Relaxed crystal structures

Ca4Bi2O9 (P-3c1), relaxed in HSE06:
{"group": "P-3c1", "cell": {"a": 5.74, "c": 15.124}, "sites": [["Ca", "4d", "1/3", "2/3", 0.0228], ["Ca", "4d", "1/3", "2/3", 0.3076], ["Bi", "4c", 0, 0, 0.1459], ["O", "6f", 0.267, 0, 0.25], ["O", "12g", 0.0374, 0.3397, 0.9117]]}
